Relaxed structures from a DFT study of N on O's site in amorphous In-Ga-Zn oxide (In:Ga:Zn = 1:1:2)

They can include metastable forms and reference structures, such as a clean host or a free molecule. Learned potentials proposed many of the starting structures, and made any amorphous part.

A periodic cell (Ga18In18NO89Zn36, charge +1), relaxed in r2SCAN:
162
Lattice="12.801 0 0 0 12.801 0 0 0 12.801" pbc="T T T"
O 1.808 3.702 0.127
In 4.141 8.512 0.067
Zn 1.445 7.302 0.219
O 3.484 0.607 0.321
O 8.718 11.647 0.427
O 8.695 2.197 0.517
Zn 3.445 4.748 0.523
O 10.286 8.994 0.645
O 5.53 10.177 0.618
O 6.025 2.438 0.654
Zn 0.31 2.556 0.744
O 2.203 9.208 0.765
O 11.312 3.504 0.99
O 7.329 4.979 1.029
O 11.046 0.372 1.224
Zn 5.098 0.921 1.337
O 0.189 11.118 1.337
Zn 11.874 5.165 1.449
O 0.296 6.535 1.518
Zn 9.463 7.364 1.541
Zn 11.364 10.03 1.728
Ga 7.31 3.254 1.77
O 7.566 7.904 1.817
Ga 2.545 0.636 1.914
O 0.811 1.12 1.95
O 4.704 7.783 1.928
In 10.174 2.012 2.096
O 4.596 4.744 2.108
Zn 6.402 9.663 2.264
Zn 8.973 11.678 2.296
In 6.173 6.257 2.383
O 2.976 11.711 2.509
Ga 12.356 12.607 2.521
O 3.723 1.775 2.745
O 8.929 3.495 2.743
In 1.616 10.12 2.692
O 10.695 6.334 2.77
O 5.734 12.662 2.859
Ga 12.39 7.173 3.113
O 12.482 9.002 3.054
O 10.761 11.386 3.194
Ga 4.397 3.344 3.254
O 7.814 10.509 3.299
O 8.556 0.605 3.355
O 6.33 2.774 3.589
Ga 4.194 8.327 3.634
O 11.452 1.228 3.681
Ga 4.392 11.635 3.713
O 5.115 9.927 3.792
Ga 6.794 0.886 3.958
O 7.583 5.589 3.965
O 2.453 8.69 4.022
O 0.535 11.67 4.005
In 9.666 4.903 4.079
O 5.138 6.898 4.328
O 11.681 3.999 4.498
O 0.362 6.514 4.601
In 11.895 10.214 4.742
In 10.089 0.075 4.783
O 3.616 3.982 4.811
Ga 8.242 9.8 4.841
Ga 12.37 2.333 4.854
O 10.005 9.158 4.864
O 1.323 1.792 5.033
Zn 7.029 3.988 5.134
O 3.506 12.145 5.237
Zn 6.789 6.734 5.325
Zn 1.633 12.606 5.381
Zn 4.299 5.595 5.628
O 6.249 0.408 5.681
O 8.824 3.701 5.812
O 10.182 6.178 5.807
In 1.566 7.743 5.784
Ga 2.466 2.985 5.874
O 7.763 8.25 5.872
In 12.302 5.283 6.081
Ga 9.659 7.863 6.101
O 11.035 11.558 6.118
O 0.201 9.236 6.191
O 8.955 0.672 6.359
O 11.576 1.733 6.428
O 6.129 5.253 6.486
O 3.245 6.862 6.543
O 8.002 10.729 6.514
Zn 4.41 0.322 6.57
O 1.201 3.968 6.848
Zn 9.741 2.354 6.948
Ga 7.483 12.559 6.872
O 3.657 2.131 6.965
Zn 9.389 4.96 7.196
O 0.394 6.643 7.434
Zn 9.891 10.53 7.355
O 1.063 12.222 7.365
Zn 11.908 12.776 7.439
Zn 6.952 9.303 7.494
Zn 0.976 10.334 7.563
O 11.191 4.329 7.686
O 10.116 8.566 7.731
Zn 12.64 2.845 7.863
Zn 3.803 7.688 8.15
Zn 11.983 7.896 8.225
Zn 6.58 5.931 8.295
O 2.531 9.358 8.272
O 5.239 9.364 8.347
Zn 1.541 5.206 8.483
O 4.41 12.688 8.451
O 7.443 12.473 8.678
O 8.411 5.406 8.751
O 7.401 7.908 8.811
O 10.539 11.628 8.807
O 12.451 1.165 8.948
O 9.45 2.132 8.876
In 3.879 2.209 8.983
O 12.713 9.517 9.101
In 3.842 10.76 9.22
Zn 1.236 0.039 9.326
Zn 9.162 0.193 9.341
O 5.039 6.476 9.362
O 2.399 6.639 9.501
O 0.261 3.942 9.604
Zn 11.472 5.059 9.577
Zn 8.596 3.683 9.701
O 3.024 4.072 9.684
In 9.211 7.477 9.655
O 11.205 6.902 9.817
Zn 5.998 0.182 9.85
In 1.687 8.49 10.04
Ga 11.358 10.441 9.977
O 2.469 1.292 10.224
O 5.565 2.083 10.156
In 5.83 8.398 10.177
In 11.184 2.133 10.311
Ga 3.723 5.666 10.55
O 1.997 11.369 10.572
O 10.124 9.245 10.67
O 10.324 3.952 10.77
O 3.739 8.986 10.803
O 4.886 11.609 10.865
In 1.55 3.041 10.991
O 9.898 0.584 11.163
O 7.519 3.963 11.294
O 7.311 9.735 11.366
O 12.048 11.26 11.45
Zn 3.284 12.672 11.441
Ga 5.918 3.014 11.682
O 8.603 6.887 11.715
O 0.366 8.381 11.711
O 6.899 0.097 11.771
O 12.681 1.755 11.767
O 4.829 4.558 11.767
Zn 11.207 7.785 11.823
O 5.849 7.376 12.018
Zn 6.593 5.602 12.064
Ga 6.269 11.159 12.064
Zn 9.26 10.141 12.161
Zn 11.624 0.109 12.256
O 3.051 6.47 12.289
In 0.978 10.442 12.277
Ga 8.542 0.537 12.438
In 9.352 4.294 12.606
N 9.797 6.427 12.577
Zn 7.405 8.29 12.744

A periodic cell (Ga18In18NO89Zn36, charge +1), relaxed in HSE06:
162
Lattice="12.801 0 0 0 12.801 0 0 0 12.801" pbc="T T T"
O 1.806 3.69 0.106
In 4.145 8.516 0.066
Zn 1.449 7.31 0.224
O 3.484 0.582 0.337
O 8.753 11.656 0.436
O 8.711 2.198 0.512
Zn 3.44 4.741 0.514
O 10.291 8.98 0.64
O 5.547 10.158 0.608
O 6.049 2.425 0.653
Zn 0.311 2.547 0.73
O 2.21 9.217 0.756
O 11.313 3.509 0.989
O 7.315 4.972 1.041
O 11.065 0.389 1.225
O 0.191 11.111 1.331
Zn 5.087 0.937 1.354
Zn 11.855 5.173 1.467
O 0.292 6.538 1.517
Zn 9.456 7.347 1.532
Zn 11.357 10.031 1.733
Ga 7.318 3.253 1.777
O 7.555 7.884 1.812
Ga 2.543 0.631 1.92
O 0.815 1.116 1.948
O 4.703 7.774 1.915
In 10.188 2.02 2.084
O 4.586 4.741 2.114
Zn 6.394 9.643 2.271
Zn 8.94 11.679 2.313
In 6.164 6.248 2.382
O 2.96 11.712 2.531
Ga 12.358 12.608 2.516
O 3.712 1.791 2.735
O 8.936 3.479 2.75
In 1.61 10.121 2.68
O 10.693 6.328 2.774
O 5.716 12.671 2.884
Ga 12.39 7.178 3.107
O 12.473 9.005 3.059
O 10.754 11.39 3.189
Ga 4.392 3.347 3.263
O 7.81 10.481 3.31
O 8.541 0.593 3.37
O 6.326 2.772 3.593
Ga 4.183 8.321 3.614
O 11.444 1.237 3.681
Ga 4.381 11.633 3.724
O 5.09 9.922 3.782
Ga 6.785 0.888 3.971
O 7.584 5.581 3.958
O 2.441 8.678 3.985
O 0.527 11.675 3.993
In 9.662 4.894 4.082
O 5.137 6.901 4.308
O 11.677 4.003 4.509
O 0.351 6.515 4.595
In 11.901 10.226 4.735
In 10.093 0.075 4.766
O 3.62 3.978 4.824
Ga 12.364 2.336 4.856
O 10.011 9.175 4.89
Ga 8.25 9.8 4.857
O 1.317 1.801 5.045
Zn 7.03 3.995 5.139
O 3.508 12.156 5.248
Zn 6.79 6.739 5.301
Zn 1.631 12.607 5.378
Zn 4.293 5.613 5.622
O 6.255 0.422 5.699
O 8.823 3.703 5.815
O 10.176 6.183 5.796
In 1.556 7.745 5.754
Ga 2.463 2.988 5.886
O 7.77 8.247 5.872
In 12.301 5.288 6.077
Ga 9.662 7.864 6.104
O 11.04 11.569 6.099
O 0.244 9.266 6.155
O 8.963 0.658 6.341
O 11.577 1.744 6.428
O 6.124 5.271 6.477
O 3.242 6.905 6.515
O 8.002 10.727 6.52
Zn 4.412 0.334 6.585
O 1.198 3.98 6.842
Zn 9.733 2.34 6.939
Ga 7.494 12.559 6.87
O 3.645 2.142 6.993
Zn 9.398 4.966 7.191
Zn 9.914 10.528 7.339
O 0.384 6.654 7.415
O 1.055 12.216 7.376
Zn 11.916 12.789 7.432
Zn 6.961 9.296 7.506
Zn 0.987 10.322 7.57
O 11.196 4.348 7.684
O 10.12 8.56 7.729
Zn 12.634 2.864 7.863
Zn 3.789 7.697 8.146
Zn 6.578 5.925 8.294
Zn 11.976 7.879 8.254
O 2.546 9.382 8.307
O 5.248 9.363 8.365
Zn 1.526 5.222 8.485
O 4.403 12.68 8.464
O 8.407 5.396 8.744
O 7.448 12.486 8.671
O 7.408 7.905 8.828
O 10.555 11.618 8.802
O 12.454 1.187 8.948
O 9.454 2.127 8.87
In 3.88 2.227 9
O 12.721 9.503 9.104
In 3.861 10.762 9.233
Zn 1.247 0.051 9.322
Zn 9.171 0.182 9.335
O 5.034 6.475 9.358
O 2.402 6.655 9.493
O 0.273 3.97 9.604
Zn 11.458 5.047 9.586
Zn 8.597 3.68 9.697
O 3.026 4.078 9.694
In 9.207 7.484 9.669
Zn 6.001 0.184 9.848
O 11.183 6.892 9.829
Ga 11.369 10.433 9.974
In 1.708 8.499 10.052
O 2.47 1.31 10.224
O 5.558 2.084 10.166
In 5.825 8.382 10.174
In 11.174 2.113 10.306
Ga 3.72 5.672 10.549
O 1.999 11.374 10.597
O 10.128 9.246 10.662
O 10.326 3.925 10.77
O 3.75 8.983 10.814
O 4.894 11.609 10.868
In 1.537 3.048 10.979
O 9.9 0.581 11.16
O 7.527 3.954 11.301
O 7.319 9.724 11.37
O 12.049 11.25 11.449
Zn 3.288 12.682 11.441
Ga 5.925 3.013 11.688
O 8.614 6.878 11.72
O 0.383 8.389 11.702
O 6.922 0.072 11.767
O 12.674 1.759 11.75
O 4.834 4.551 11.766
Zn 11.198 7.791 11.828
O 5.84 7.368 12.003
Zn 6.585 5.591 12.075
Ga 6.273 11.145 12.053
Zn 9.263 10.137 12.163
Zn 11.625 0.104 12.253
O 3.048 6.464 12.278
In 0.976 10.442 12.276
Ga 8.552 0.531 12.44
In 9.354 4.28 12.59
N 9.774 6.405 12.562
Zn 7.388 8.273 12.74

A periodic cell (Ga18In18NO89Zn36, net moment 1 μB), relaxed in r2SCAN:
162
Lattice="12.801 0 0 0 12.801 0 0 0 12.801" pbc="T T T"
O 1.934 3.663 0.137
In 4.101 8.592 0.105
Zn 1.401 7.32 0.279
O 3.571 0.501 0.379
O 8.698 11.593 0.45
O 8.801 2.084 0.524
Zn 3.462 4.787 0.577
O 6.096 2.468 0.68
O 10.196 8.928 0.71
O 5.462 10.252 0.653
O 2.191 9.212 0.809
Zn 0.564 2.537 0.936
O 7.511 4.997 0.961
Zn 11.896 5.207 1.074
O 11.035 0.302 1.26
Zn 5.148 0.972 1.403
O 0.157 11.036 1.376
Ga 7.616 3.219 1.479
O 11.858 3.462 1.642
O 0.499 6.422 1.653
O 7.56 7.833 1.762
Zn 11.336 9.972 1.754
Zn 9.455 7.588 1.91
Ga 2.619 0.52 1.963
O 0.88 0.939 1.976
In 10.374 2.106 2
O 4.769 7.834 1.972
O 4.64 4.728 2.146
Zn 6.338 9.609 2.235
In 6.203 6.183 2.307
Zn 8.934 11.707 2.326
O 2.999 11.602 2.577
Ga 12.333 12.546 2.557
O 3.705 1.81 2.702
In 1.575 10.066 2.75
O 8.918 3.329 2.825
O 10.617 6.417 2.865
O 5.69 12.669 2.944
Ga 12.399 7.054 3.105
O 12.462 8.92 3.087
O 7.837 10.357 3.192
O 10.741 11.341 3.208
Ga 4.43 3.326 3.328
O 8.453 0.473 3.503
O 11.448 1.178 3.721
Ga 4.214 8.315 3.677
Ga 4.398 11.594 3.795
O 6.181 2.718 3.905
O 7.566 5.554 3.931
O 5.155 9.901 3.899
O 0.521 11.604 4.048
Ga 6.725 0.899 4.07
In 9.66 4.846 4.056
O 2.473 8.673 4.101
O 5.074 6.867 4.392
O 11.6 3.978 4.627
O 0.329 6.466 4.651
In 11.836 10.179 4.747
In 10.045 0.085 4.817
O 3.512 4.006 4.805
Ga 8.168 9.811 4.821
Ga 12.329 2.322 4.877
O 9.937 9.161 4.853
O 1.287 1.788 5.061
Zn 7.007 3.946 5.178
Zn 6.777 6.696 5.279
O 3.471 12.152 5.283
Zn 1.588 12.6 5.41
Zn 4.27 5.565 5.646
O 6.208 0.353 5.787
O 8.802 3.691 5.841
O 10.135 6.183 5.808
In 1.51 7.725 5.777
O 7.697 8.248 5.833
Ga 2.418 2.987 5.891
In 12.247 5.279 6.139
Ga 9.591 7.859 6.079
O 11.012 11.553 6.131
O 0.133 9.21 6.225
O 8.979 0.658 6.471
O 11.582 1.751 6.492
O 6.097 5.265 6.5
O 7.946 10.73 6.503
Zn 4.374 0.348 6.609
O 3.104 6.686 6.689
O 1.188 3.976 6.916
Ga 7.48 12.565 6.941
O 3.635 2.171 6.99
Zn 9.749 2.377 6.992
Zn 9.36 4.973 7.189
Zn 9.843 10.541 7.349
Zn 6.862 9.305 7.428
O 1.015 12.265 7.391
O 0.378 6.673 7.452
Zn 0.882 10.387 7.547
Zn 11.85 12.796 7.487
O 11.157 4.351 7.727
O 10.053 8.581 7.707
Zn 12.608 2.847 7.955
Zn 3.743 7.894 8.031
Zn 1.846 5.418 8.17
Zn 11.947 7.954 8.182
O 2.465 9.464 8.239
Zn 6.561 5.961 8.262
O 5.129 9.331 8.305
O 4.372 12.724 8.49
O 8.39 5.442 8.726
O 7.308 7.959 8.738
O 7.452 12.485 8.745
O 10.486 11.606 8.82
O 9.471 2.178 8.932
O 12.352 1.129 9.048
In 3.804 2.245 9.013
O 12.673 9.547 9.114
In 3.79 10.821 9.248
Zn 1.142 0.062 9.406
Zn 9.194 0.242 9.369
O 2.54 6.781 9.415
O 2.882 4.149 9.632
Zn 11.431 5.106 9.588
O 5.218 6.32 9.636
In 9.139 7.526 9.586
Zn 8.55 3.689 9.685
O 11.153 6.951 9.749
O 12.79 3.757 9.78
Zn 5.996 0.214 9.89
In 1.684 8.558 10.029
Ga 11.325 10.473 10.012
O 5.444 2.068 10.238
In 5.794 8.445 10.194
O 2.416 1.325 10.268
In 11.169 2.273 10.455
Ga 3.614 5.682 10.585
O 1.975 11.418 10.608
O 10.117 9.236 10.711
O 10.177 4.106 10.836
O 3.698 9.072 10.789
O 4.889 11.626 10.871
In 1.481 3.068 11.035
O 9.938 0.585 11.179
O 7.362 4.031 11.17
Zn 6.327 5.76 11.347
O 8.16 6.845 11.347
O 7.268 9.73 11.383
Zn 3.302 12.729 11.45
O 12.037 11.264 11.486
Ga 5.854 3.05 11.723
Zn 11.293 7.813 11.698
O 0.418 8.43 11.704
O 6.92 0.093 11.787
O 4.717 4.537 11.786
O 12.652 1.814 11.925
O 5.684 7.476 12.084
Ga 6.257 11.174 12.094
Zn 9.201 10.081 12.199
Zn 11.66 0.142 12.285
In 9.028 5.145 12.271
O 2.972 6.474 12.271
In 0.983 10.473 12.313
Ga 8.583 0.476 12.45
N 10.809 6.214 12.696
Zn 7.408 8.144 12.671

A periodic cell (Ga18In18NO89Zn36, net moment 1 μB), relaxed in HSE06:
162
Lattice="12.801 0 0 0 12.801 0 0 0 12.801" pbc="T T T"
O 1.931 3.653 0.119
In 4.113 8.608 0.105
Zn 1.417 7.33 0.28
O 3.575 0.487 0.394
O 8.819 2.064 0.529
O 8.73 11.598 0.461
Zn 3.463 4.773 0.568
O 5.479 10.24 0.647
O 6.121 2.461 0.672
O 10.196 8.922 0.714
O 2.204 9.225 0.798
Zn 0.564 2.525 0.923
O 7.538 4.991 0.955
Zn 11.913 5.209 1.078
O 11.061 0.316 1.262
Zn 5.14 0.994 1.418
O 0.163 11.03 1.369
Ga 7.646 3.215 1.455
O 11.86 3.457 1.623
O 0.486 6.448 1.648
O 7.545 7.813 1.758
Zn 11.329 9.983 1.759
Zn 9.443 7.59 1.912
Ga 2.623 0.521 1.97
O 0.888 0.939 1.981
In 10.392 2.109 1.993
O 4.766 7.82 1.956
O 4.648 4.719 2.15
Zn 6.328 9.593 2.247
In 6.203 6.168 2.301
Zn 8.9 11.699 2.345
O 2.983 11.606 2.595
Ga 12.34 12.55 2.556
O 3.697 1.83 2.693
In 1.569 10.069 2.738
O 8.93 3.319 2.817
O 10.605 6.415 2.867
O 5.668 12.68 2.968
Ga 12.381 7.064 3.099
O 12.452 8.926 3.091
O 7.831 10.327 3.21
O 10.733 11.346 3.206
Ga 4.429 3.328 3.346
O 8.428 0.45 3.533
O 11.439 1.182 3.725
Ga 4.2 8.306 3.653
Ga 4.384 11.59 3.805
O 6.159 2.708 3.95
O 7.562 5.545 3.922
O 5.126 9.895 3.886
O 0.515 11.609 4.036
Ga 6.708 0.895 4.096
In 9.653 4.837 4.053
O 2.46 8.661 4.062
O 5.07 6.871 4.374
O 11.594 3.979 4.63
O 0.312 6.465 4.639
In 11.84 10.193 4.74
In 10.045 0.083 4.805
O 3.51 4.007 4.821
Ga 8.179 9.809 4.84
Ga 12.322 2.325 4.879
O 9.945 9.175 4.882
O 1.279 1.798 5.074
Zn 7.003 3.952 5.192
Zn 6.772 6.701 5.256
O 3.471 12.158 5.293
Zn 1.586 12.602 5.41
Zn 4.261 5.587 5.641
In 1.493 7.727 5.74
O 6.208 0.35 5.813
O 8.802 3.694 5.842
O 10.128 6.186 5.796
O 7.705 8.241 5.834
Ga 2.414 2.99 5.904
In 12.243 5.282 6.128
Ga 9.595 7.859 6.084
O 11.015 11.562 6.115
O 0.174 9.239 6.186
O 8.984 0.646 6.457
O 11.581 1.76 6.492
O 6.09 5.287 6.495
O 7.947 10.724 6.512
Zn 4.372 0.349 6.629
O 3.089 6.729 6.661
O 1.185 3.99 6.913
Ga 7.491 12.56 6.945
O 3.616 2.172 7.018
Zn 9.74 2.364 6.983
Zn 9.371 4.977 7.181
Zn 9.864 10.538 7.338
O 0.362 6.684 7.425
Zn 6.867 9.297 7.437
O 1.008 12.257 7.398
Zn 11.858 0.006 7.48
Zn 0.889 10.375 7.554
O 11.165 4.369 7.721
O 10.056 8.573 7.709
Zn 12.599 2.862 7.955
Zn 3.721 7.92 8.017
Zn 1.828 5.442 8.162
Zn 11.939 7.933 8.213
Zn 6.566 5.955 8.264
O 5.133 9.327 8.32
O 2.475 9.492 8.277
O 4.365 12.711 8.506
O 8.392 5.435 8.718
O 7.462 12.499 8.743
O 7.312 7.959 8.753
O 10.502 11.596 8.817
O 9.482 2.178 8.926
O 12.358 1.142 9.047
In 3.805 2.265 9.028
O 12.679 9.53 9.118
In 3.804 10.823 9.27
Zn 1.156 0.075 9.399
Zn 9.21 0.239 9.364
O 2.539 6.792 9.408
O 2.878 4.155 9.638
Zn 11.408 5.093 9.594
O 5.217 6.312 9.637
In 9.133 7.533 9.597
Zn 8.555 3.685 9.682
O 12.787 3.763 9.788
O 11.129 6.94 9.76
Zn 5.999 0.214 9.889
In 1.704 8.563 10.041
Ga 11.336 10.465 10.01
O 5.44 2.071 10.24
In 5.788 8.431 10.19
O 2.422 1.342 10.266
In 11.174 2.268 10.451
Ga 3.61 5.684 10.581
O 1.98 11.426 10.635
O 10.121 9.238 10.707
O 10.173 4.085 10.844
O 3.706 9.071 10.798
O 4.896 11.628 10.879
In 1.472 3.07 11.027
O 9.945 0.589 11.177
O 7.364 4.026 11.168
Zn 6.321 5.753 11.335
O 8.156 6.837 11.343
O 7.271 9.717 11.389
O 12.043 11.255 11.482
Zn 3.307 12.743 11.455
Ga 5.861 3.052 11.722
Zn 11.296 7.821 11.703
O 0.433 8.438 11.697
O 6.945 0.067 11.78
O 4.721 4.53 11.782
O 12.654 1.81 11.907
O 5.668 7.475 12.067
Ga 6.263 11.162 12.085
Zn 9.204 10.077 12.204
Zn 11.66 0.138 12.279
In 9.029 5.15 12.252
O 2.966 6.46 12.258
In 0.983 10.474 12.311
Ga 8.597 0.465 12.449
N 10.806 6.2 12.685
Zn 7.386 8.127 12.668

A periodic cell (Ga18In18NO89Zn36, charge -1), relaxed in r2SCAN:
162
Lattice="12.801 0 0 0 12.801 0 0 0 12.801" pbc="T T T"
O 1.974 3.624 0.126
In 4.106 8.602 0.12
N 10.555 6.369 0.151
Zn 1.401 7.299 0.308
O 3.566 0.517 0.364
O 8.613 11.643 0.434
O 8.793 2.119 0.479
O 6.08 2.482 0.62
Zn 3.472 4.774 0.589
O 10.18 9.095 0.711
O 5.486 10.254 0.662
O 7.375 5.066 0.822
O 2.192 9.212 0.827
Zn 0.537 2.582 0.923
Zn 11.761 5.266 1.092
O 11.003 0.314 1.264
Zn 5.139 1.006 1.389
Ga 7.6 3.292 1.364
O 0.168 11.062 1.392
O 11.816 3.484 1.594
Zn 9.589 7.396 1.585
O 0.46 6.411 1.66
O 7.608 7.836 1.758
Zn 11.354 9.975 1.806
Ga 2.61 0.547 1.947
O 0.87 0.971 1.959
In 10.332 2.132 2
O 4.774 7.844 1.993
O 4.66 4.74 2.151
Zn 6.406 9.591 2.228
In 6.219 6.229 2.345
Zn 8.963 11.726 2.295
O 3.004 11.629 2.562
Ga 12.332 12.573 2.55
O 3.698 1.844 2.678
O 8.89 3.455 2.712
In 1.592 10.082 2.765
O 5.698 12.705 2.918
O 10.619 6.496 3.046
Ga 12.405 7.051 3.144
O 12.499 8.932 3.111
O 7.837 10.439 3.221
O 10.749 11.369 3.233
Ga 4.44 3.341 3.337
O 8.484 0.545 3.454
O 11.443 1.206 3.702
Ga 4.228 8.345 3.697
Ga 4.42 11.611 3.764
O 6.167 2.719 3.94
O 5.181 9.925 3.875
O 7.537 5.56 3.952
O 0.529 11.632 4.049
Ga 6.749 0.913 4.051
In 9.651 4.89 4.053
O 2.494 8.707 4.139
O 5.062 6.896 4.439
O 11.601 3.98 4.617
O 0.402 6.462 4.667
In 10.057 0.08 4.792
O 3.516 4.02 4.809
Ga 8.197 9.81 4.812
In 11.871 10.192 4.766
Ga 12.335 2.33 4.866
O 9.969 9.206 4.919
O 1.293 1.787 5.046
Zn 6.999 3.954 5.193
Zn 6.768 6.698 5.323
O 3.483 12.149 5.257
Zn 1.605 12.601 5.412
Zn 4.265 5.572 5.686
O 6.216 0.323 5.756
O 8.813 3.69 5.809
In 1.55 7.727 5.829
O 7.716 8.251 5.82
Ga 2.425 2.985 5.878
O 10.133 6.178 5.86
In 12.245 5.289 6.121
Ga 9.606 7.862 6.087
O 11.031 11.571 6.134
O 0.169 9.219 6.233
O 8.964 0.666 6.418
O 11.595 1.736 6.476
O 6.095 5.256 6.524
O 7.964 10.722 6.504
Zn 4.39 0.311 6.601
O 3.087 6.641 6.764
O 1.19 3.961 6.906
Ga 7.49 12.548 6.915
O 3.633 2.135 6.963
Zn 9.759 2.367 6.959
Zn 9.354 4.952 7.198
Zn 9.865 10.528 7.335
Zn 6.873 9.312 7.436
O 1.046 12.234 7.395
O 0.348 6.662 7.46
Zn 11.877 12.779 7.477
Zn 0.935 10.354 7.578
O 11.163 4.324 7.706
O 10.067 8.574 7.724
Zn 12.617 2.833 7.93
Zn 1.796 5.38 8.201
Zn 3.803 7.729 8.197
Zn 11.943 7.934 8.223
Zn 6.544 5.95 8.323
O 5.173 9.349 8.349
O 2.49 9.361 8.261
O 4.357 12.68 8.479
O 8.361 5.394 8.723
O 7.329 7.933 8.714
O 7.45 12.472 8.719
O 10.495 11.592 8.816
O 9.473 2.132 8.89
O 12.378 1.109 9.029
In 3.785 2.214 8.984
O 12.681 9.538 9.13
In 3.8 10.758 9.257
Zn 1.153 0.024 9.413
Zn 9.192 0.212 9.353
O 5.012 6.474 9.441
O 2.351 6.68 9.542
Zn 8.541 3.636 9.649
O 2.919 4.108 9.637
Zn 11.461 5.095 9.554
In 9.146 7.53 9.595
O 0.03 3.748 9.745
Zn 5.974 0.175 9.849
O 11.147 6.928 9.787
Ga 11.323 10.457 10.019
In 1.658 8.536 10.067
O 5.462 2.058 10.152
In 5.846 8.409 10.206
O 2.424 1.293 10.266
In 11.185 2.242 10.415
Ga 3.611 5.685 10.591
O 1.974 11.381 10.614
O 10.202 4.061 10.741
O 10.102 9.239 10.704
O 3.686 9.03 10.806
O 4.884 11.602 10.878
In 1.497 3.048 11.024
O 9.93 0.577 11.166
O 7.398 3.978 11.166
O 8.102 6.839 11.307
O 7.274 9.736 11.381
O 12.046 11.286 11.471
Zn 3.298 12.688 11.454
Ga 5.861 3.017 11.64
O 6.898 0.118 11.732
O 4.745 4.543 11.746
O 0.383 8.415 11.748
Zn 6.381 5.688 11.821
Zn 11.243 7.767 11.792
O 12.651 1.81 11.908
O 5.685 7.478 12.095
Ga 6.272 11.185 12.099
In 9.116 5.147 12.158
Zn 9.207 10.139 12.19
Zn 11.643 0.148 12.295
O 2.999 6.461 12.324
In 0.955 10.453 12.331
Ga 8.552 0.513 12.415
Zn 7.443 8.163 12.676

A periodic cell (Ga18In18NO89Zn36, charge -1), relaxed in HSE06:
162
Lattice="12.801 0 0 0 12.801 0 0 0 12.801" pbc="T T T"
O 1.976 3.613 0.106
N 10.544 6.351 0.143
In 4.116 8.615 0.118
Zn 1.414 7.309 0.305
O 3.569 0.496 0.381
O 8.651 11.647 0.447
O 8.806 2.099 0.487
O 6.101 2.473 0.615
Zn 3.472 4.765 0.579
O 10.195 9.081 0.704
O 5.502 10.24 0.652
O 7.385 5.055 0.817
O 2.204 9.223 0.817
Zn 0.543 2.568 0.912
Zn 11.769 5.275 1.093
O 11.034 0.334 1.264
Ga 7.623 3.284 1.348
Zn 5.13 1.023 1.403
O 0.174 11.058 1.386
O 11.827 3.486 1.576
Zn 9.586 7.382 1.579
O 0.452 6.434 1.655
O 7.599 7.814 1.748
Zn 11.344 9.989 1.81
Ga 2.613 0.544 1.956
O 0.879 0.971 1.968
In 10.357 2.142 1.981
O 4.78 7.835 1.978
O 4.662 4.734 2.155
Zn 6.393 9.567 2.236
In 6.22 6.213 2.335
Zn 8.918 11.721 2.321
Ga 12.337 12.578 2.548
O 2.987 11.63 2.583
O 3.691 1.859 2.672
O 8.905 3.442 2.704
In 1.582 10.082 2.753
O 5.675 12.713 2.944
O 10.616 6.484 3.045
Ga 12.393 7.059 3.139
O 12.488 8.938 3.115
O 7.827 10.401 3.237
O 10.739 11.375 3.228
Ga 4.436 3.344 3.351
O 8.454 0.515 3.49
O 11.432 1.215 3.703
Ga 4.215 8.335 3.674
Ga 4.405 11.606 3.775
O 7.535 5.552 3.939
O 5.151 9.918 3.865
O 6.148 2.712 3.972
In 9.649 4.881 4.05
O 0.52 11.637 4.037
Ga 6.728 0.91 4.077
O 2.481 8.69 4.099
O 5.058 6.899 4.422
O 11.597 3.982 4.622
O 0.387 6.461 4.657
In 10.057 0.083 4.781
O 3.516 4.017 4.825
Ga 8.205 9.807 4.831
In 11.874 10.206 4.758
Ga 12.328 2.333 4.868
O 9.976 9.22 4.947
O 1.285 1.798 5.06
Zn 6.997 3.96 5.202
Zn 6.766 6.702 5.296
O 3.482 12.155 5.269
Zn 1.602 12.602 5.41
Zn 4.258 5.592 5.68
O 6.215 0.328 5.785
O 8.813 3.693 5.808
O 10.127 6.183 5.848
In 1.534 7.727 5.793
O 7.724 8.245 5.823
Ga 2.419 2.989 5.892
In 12.239 5.293 6.112
Ga 9.61 7.862 6.093
O 11.034 11.581 6.117
O 0.214 9.251 6.192
O 8.972 0.652 6.409
O 11.594 1.746 6.476
O 6.089 5.276 6.516
O 7.963 10.718 6.512
Zn 4.386 0.315 6.621
O 3.076 6.679 6.741
O 1.188 3.975 6.905
Ga 7.5 12.546 6.92
O 3.613 2.139 6.992
Zn 9.752 2.357 6.951
Zn 9.362 4.958 7.19
Zn 9.886 10.528 7.322
O 0.333 6.676 7.433
Zn 6.877 9.306 7.446
O 1.039 12.227 7.402
Zn 11.885 12.79 7.471
Zn 0.945 10.341 7.584
O 11.169 4.343 7.702
O 10.069 8.569 7.726
Zn 12.608 2.85 7.931
Zn 1.783 5.411 8.186
Zn 3.788 7.742 8.198
Zn 6.545 5.946 8.32
Zn 11.934 7.914 8.256
O 2.503 9.389 8.299
O 5.18 9.346 8.368
O 4.353 12.665 8.494
O 8.356 5.379 8.713
O 7.335 7.932 8.727
O 7.461 12.485 8.718
O 10.512 11.583 8.812
O 9.485 2.132 8.886
O 12.383 1.123 9.028
In 3.789 2.241 9
O 12.687 9.522 9.132
Zn 9.21 0.211 9.347
In 3.815 10.759 9.275
Zn 1.169 0.039 9.401
O 5.008 6.473 9.437
O 2.352 6.697 9.533
Zn 8.544 3.631 9.647
O 2.916 4.117 9.646
Zn 11.438 5.082 9.563
In 9.142 7.544 9.608
Zn 5.977 0.176 9.848
O 0.024 3.753 9.755
O 11.121 6.918 9.797
Ga 11.332 10.449 10.016
In 1.674 8.545 10.079
O 5.459 2.06 10.159
In 5.843 8.394 10.202
O 2.43 1.312 10.261
In 11.191 2.238 10.412
Ga 3.607 5.69 10.587
O 1.974 11.39 10.642
O 10.102 9.241 10.697
O 10.198 4.04 10.751
O 3.692 9.032 10.818
O 4.887 11.607 10.884
In 1.488 3.051 11.015
O 9.937 0.582 11.164
O 7.406 3.968 11.171
O 8.096 6.831 11.3
O 7.276 9.723 11.384
O 12.042 11.271 11.473
Zn 3.299 12.702 11.456
Ga 5.868 3.02 11.643
O 6.924 0.088 11.729
O 4.751 4.539 11.74
O 0.396 8.424 11.742
Zn 6.382 5.681 11.821
Zn 11.236 7.776 11.811
O 12.654 1.806 11.892
In 9.114 5.154 12.138
O 5.67 7.473 12.078
Ga 6.274 11.171 12.086
Zn 9.216 10.137 12.197
Zn 11.646 0.143 12.287
O 2.993 6.448 12.31
In 0.952 10.454 12.33
Ga 8.566 0.501 12.416
Zn 7.423 8.15 12.67
